Relaxed structures from a DFT study of CH3C(C)N adsorbed on Al/Ni-terminated NiAl(110)

They can include metastable forms and reference structures, such as a clean host or a free molecule. Learned potentials proposed many of the starting structures, and made any amorphous part.

A slab (Al32C3H3NNi32), relaxed in rev-vdW-DF2 with the first 32 atoms held:
71
Lattice="9.9787 0 0 -3.3262 9.408 0 0 0 22.5" pbc="T T F"
Ni 0 0 6
Al 2.495 0 6
Ni 4.989 0 6
Al 7.484 0 6
Al -0.832 2.352 6
Ni 1.663 2.352 6
Al 4.158 2.352 6
Ni 6.652 2.352 6
Ni -1.663 4.704 6
Al 0.832 4.704 6
Ni 3.326 4.704 6
Al 5.821 4.704 6
Al -2.495 7.056 6
Ni 0 7.056 6
Al 2.495 7.056 6
Ni 4.989 7.056 6
Al 0.832 1.176 8.037
Ni 3.326 1.176 8.037
Al 5.821 1.176 8.037
Ni 8.316 1.176 8.037
Ni 0 3.528 8.037
Al 2.495 3.528 8.037
Ni 4.989 3.528 8.037
Al 7.484 3.528 8.037
Al -0.832 5.88 8.037
Ni 1.663 5.88 8.037
Al 4.158 5.88 8.037
Ni 6.653 5.88 8.037
Ni -1.663 8.232 8.037
Al 0.832 8.232 8.037
Ni 3.326 8.232 8.037
Al 5.821 8.232 8.037
Ni 4.98 0.014 10.005
Al 4.147 2.348 10.035
Ni 6.648 2.328 10.001
Al -0.833 2.359 10.038
Ni 1.66 2.353 10.036
Al 5.806 4.689 10.035
Al 2.507 7.058 10.027
Al 4.161 9.405 10.036
Ni 6.652 9.399 10.042
Al 0.836 4.699 10.056
Ni 3.33 4.711 10.053
Ni -1.668 4.755 10.113
Ni 0.001 7.036 10.076
Al -2.479 7.077 10.102
Ni 5.001 7.064 10.062
Al -0.836 9.401 10.059
Ni 3.268 8.27 11.906
Ni 3.333 1.184 11.974
Ni 8.326 1.165 11.962
Ni 0.029 3.485 11.97
Ni 4.969 3.474 11.951
Ni 6.658 5.699 12.004
Ni 1.73 5.899 11.965
Al 7.505 3.432 12.109
Ni -1.63 8.334 12.12
Al 0.865 8.257 12.134
Al 0.839 1.188 12.185
Al 5.823 1.175 12.163
Al 2.514 3.532 12.186
Al 5.797 8.293 12.189
Al -0.662 5.805 12.282
Al 4.148 5.903 12.31
C -2.058 6.835 13.222
N 5.568 6.76 13.341
C 6.772 6.374 13.926
H 5.984 4.776 15.127
C 6.781 5.534 15.165
H 7.755 5.048 15.312
H 6.585 6.183 16.035

A slab (Al32C3H3NNi32), relaxed in rev-vdW-DF2 with the first 32 atoms held:
71
Lattice="9.9787 0 0 -3.3262 9.408 0 0 0 22.5" pbc="T T F"
Ni 0 0 6
Al 2.495 0 6
Ni 4.989 0 6
Al 7.484 0 6
Al -0.832 2.352 6
Ni 1.663 2.352 6
Al 4.158 2.352 6
Ni 6.652 2.352 6
Ni -1.663 4.704 6
Al 0.832 4.704 6
Ni 3.326 4.704 6
Al 5.821 4.704 6
Al -2.495 7.056 6
Ni 0 7.056 6
Al 2.495 7.056 6
Ni 4.989 7.056 6
Al 0.832 1.176 8.037
Ni 3.326 1.176 8.037
Al 5.821 1.176 8.037
Ni 8.316 1.176 8.037
Ni 0 3.528 8.037
Al 2.495 3.528 8.037
Ni 4.989 3.528 8.037
Al 7.484 3.528 8.037
Al -0.832 5.88 8.037
Ni 1.663 5.88 8.037
Al 4.158 5.88 8.037
Ni 6.653 5.88 8.037
Ni -1.663 8.232 8.037
Al 0.832 8.232 8.037
Ni 3.326 8.232 8.037
Al 5.821 8.232 8.037
Al 9.143 2.357 10.027
Ni -1.664 4.705 10.036
Ni 5.008 7.043 10.007
Al 7.486 7.047 10.037
Al 2.495 7.073 10.031
Al -0.845 9.403 10.042
Al 4.146 9.403 10.042
Ni 6.628 9.397 9.998
Ni 4.975 0.01 10.074
Ni 6.625 2.341 10.061
Ni 1.7 2.381 10.104
Al 4.168 2.373 10.051
Al 0.813 4.721 10.056
Ni 3.3 4.697 10.083
Al 5.813 4.694 10.069
Ni 0.013 7.085 10.076
Ni -1.711 8.213 11.946
Ni 3.385 8.171 11.922
Ni 3.176 1.204 11.966
Ni 8.314 1.188 11.951
Ni -0.076 3.543 11.966
Ni 6.653 5.899 11.977
Ni 1.653 5.963 11.972
Al 0.732 1.175 12.084
Ni 5.009 3.544 12.059
Al 4.172 5.9 12.138
Al 5.925 1.137 12.207
Al 7.456 3.542 12.169
Al -0.845 5.901 12.181
Al 5.819 8.238 12.154
Al 2.322 3.685 12.288
Al 0.857 8.239 12.394
N 3.643 2.767 13.261
C 4.436 0.523 13.389
C 3.622 1.56 13.937
C 2.728 1.408 15.134
H 1.848 2.065 15.071
H 2.417 0.363 15.263
H 3.298 1.704 16.03
